Relaxed surfaces of HfNi2B2 (I4/mmm)

Miller indices refer to the conventional cell with roughly a = 3.4 Å, c = 8.7 Å. A slab's termination, or an adsorbate's site, needn't be the most stable one. Unless it was free, the lattice is the bulk crystal's, which may come from another functional.

A (112) slab (8 B, 4 Hf and 8 Ni atoms), relaxed in RPBE:
20
Lattice="4.8851 0 0 0 5.0369 0 0 0 22.2665" pbc="T T F"
B 0 3.093 7.67
Ni 1.184 1.44 7.948
Ni 3.701 1.44 7.948
Hf 2.443 3.88 8
B 0 4.706 8.222
B 2.443 1.899 9.574
Ni 1.216 0.155 10.055
Ni 3.669 0.155 10.055
Hf 0 2.673 10.139
B 2.443 3.441 10.478
B 0 0.711 11.788
Hf 2.443 1.478 12.128
Ni 1.226 3.997 12.211
Ni 3.659 3.997 12.211
B 0 2.253 12.692
B 2.443 4.482 14.045
Hf 0 0.271 14.267
Ni 1.259 2.711 14.319
Ni 3.626 2.711 14.319
B 2.443 1.058 14.596

A (112) slab with H added as an adsorbate (16 B, 1 H, 8 Hf and 16 Ni atoms), relaxed in RPBE with the first 20 atoms held:
41
Lattice="4.8851 5.0369 0 -4.8851 5.0369 0 0 0 22.2665" pbc="T T F"
B 0 3.093 6.42
B 0 8.13 6.42
Ni -1.184 1.44 6.698
Ni 1.184 1.44 6.698
Hf -2.443 3.88 6.75
Hf 2.443 3.88 6.75
Ni -1.184 6.477 6.698
Ni 1.184 6.477 6.698
B 0 4.706 6.972
B 0 9.743 6.972
B -2.443 6.936 8.324
B 2.443 6.936 8.324
Ni -3.669 5.191 8.805
Ni -1.216 5.191 8.805
Ni 1.216 5.191 8.805
Ni 3.669 5.191 8.805
Hf 0 2.673 8.889
Hf 0 7.71 8.889
B -2.443 3.441 9.228
B 2.443 3.441 9.228
B 0 0.71 10.536
B 0 5.754 10.539
Hf -2.433 6.523 10.887
Hf 2.433 6.523 10.887
Ni -3.659 3.99 10.966
Ni -1.223 4.001 10.952
Ni 1.223 4.001 10.952
Ni 3.659 3.99 10.966
B 0 2.252 11.438
B 0 7.292 11.419
B -2.433 4.484 12.777
B 2.433 4.484 12.777
Hf 0 0.251 13.026
Hf 0 5.304 13.009
Ni -1.257 2.712 13.055
Ni 1.257 2.712 13.055
Ni -1.251 7.75 13.129
Ni 1.251 7.75 13.129
B -2.439 6.091 13.332
B 2.439 6.091 13.332
H 0 8.405 14.074

A (112) slab with H added as an adsorbate (16 B, 1 H, 8 Hf and 16 Ni atoms), relaxed in RPBE with the first 20 atoms held:
41
Lattice="4.8851 5.0369 0 -4.8851 5.0369 0 0 0 22.2665" pbc="T T F"
B 0 3.093 6.42
B 0 8.13 6.42
Ni -1.184 1.44 6.698
Ni 1.184 1.44 6.698
Hf -2.443 3.88 6.75
Hf 2.443 3.88 6.75
Ni -1.184 6.477 6.698
Ni 1.184 6.477 6.698
B 0 4.706 6.972
B 0 9.743 6.972
B -2.443 6.936 8.324
B 2.443 6.936 8.324
Ni -3.669 5.191 8.805
Ni -1.216 5.191 8.805
Ni 1.216 5.191 8.805
Ni 3.669 5.191 8.805
Hf 0 2.673 8.889
Hf 0 7.71 8.889
B -2.443 3.441 9.228
B 2.443 3.441 9.228
B 0.002 0.709 10.541
B 0.001 5.751 10.543
Hf -2.442 6.51 10.892
Hf 2.438 6.52 10.879
Ni -3.653 4.007 10.969
Ni -1.221 3.998 10.955
Ni 1.23 3.996 10.951
Ni 3.658 3.987 10.971
B -0.01 2.255 11.431
B -0.005 7.29 11.446
B -2.439 4.498 12.751
B 2.428 4.505 12.781
Hf -0.017 0.28 13.015
Ni 1.237 2.728 13.047
Hf 0.001 5.309 13.011
Ni -1.262 2.724 13.063
Ni -1.254 7.804 13.107
Ni 1.262 7.76 13.066
B 2.446 6.103 13.348
B -2.438 6.086 13.402
H -1.513 6.483 14.276

A (112) slab with S added as an adsorbate (16 B, 8 Hf, 16 Ni and 1 S atoms), relaxed in RPBE with the first 20 atoms held:
41
Lattice="4.8851 5.0369 0 -4.8851 5.0369 0 0 0 22.2665" pbc="T T F"
B 0 3.093 6.42
B 0 8.13 6.42
Ni -1.184 1.44 6.698
Ni 1.184 1.44 6.698
Hf -2.443 3.88 6.75
Hf 2.443 3.88 6.75
Ni -1.184 6.477 6.698
Ni 1.184 6.477 6.698
B 0 4.706 6.972
B 0 9.743 6.972
B -2.443 6.936 8.324
B 2.443 6.936 8.324
Ni -3.669 5.191 8.805
Ni -1.216 5.191 8.805
Ni 1.216 5.191 8.805
Ni 3.669 5.191 8.805
Hf 0 2.673 8.889
Hf 0 7.71 8.889
B -2.443 3.441 9.228
B 2.443 3.441 9.228
B 0.005 0.72 10.547
B -0.006 5.745 10.535
Ni -3.67 4.005 10.947
Hf -2.454 6.504 10.923
Hf 2.451 6.524 10.879
Ni -1.229 4.013 10.967
Ni 1.235 3.987 10.965
Ni 3.656 3.994 10.951
B -0.006 2.256 11.428
B -0.005 7.293 11.432
B -2.43 4.497 12.694
B 2.453 4.534 12.752
Hf 0.03 5.32 13.005
Ni 1.244 7.777 13.042
Hf -0.008 0.299 13.065
Ni -1.284 2.739 13.057
Ni 1.221 2.83 13.104
Ni -1.26 7.766 13.055
B 2.411 6.123 13.335
B -2.391 6.043 13.513
S 1.328 1.485 14.906

A (112) slab with S added as an adsorbate (16 B, 8 Hf, 16 Ni and 1 S atoms), relaxed in RPBE with the first 20 atoms held:
41
Lattice="4.8851 5.0369 0 -4.8851 5.0369 0 0 0 22.2665" pbc="T T F"
B 0 3.093 6.42
B 0 8.13 6.42
Ni -1.184 1.44 6.698
Ni 1.184 1.44 6.698
Hf -2.443 3.88 6.75
Hf 2.443 3.88 6.75
Ni -1.184 6.477 6.698
Ni 1.184 6.477 6.698
B 0 4.706 6.972
B 0 9.743 6.972
B -2.443 6.936 8.324
B 2.443 6.936 8.324
Ni -3.669 5.191 8.805
Ni -1.216 5.191 8.805
Ni 1.216 5.191 8.805
Ni 3.669 5.191 8.805
Hf 0 2.673 8.889
Hf 0 7.71 8.889
B -2.443 3.441 9.228
B 2.443 3.441 9.228
B 0 0.702 10.529
B 0 5.753 10.536
Ni -1.221 4.006 10.95
Ni 1.221 4.006 10.949
Hf -2.437 6.524 10.874
Hf 2.437 6.524 10.874
Ni -3.659 4 10.985
Ni 3.659 4 10.986
B 0 2.252 11.424
B 0 7.293 11.419
B -2.39 4.478 12.742
B 2.391 4.477 12.742
Ni -1.255 2.691 13.043
Ni 1.255 2.691 13.042
Hf 0 5.295 13.028
Hf 0 0.223 13.14
Ni -1.248 7.726 13.144
Ni 1.248 7.727 13.142
B -2.441 6.073 13.315
B 2.441 6.073 13.315
S 0 8.436 14.852
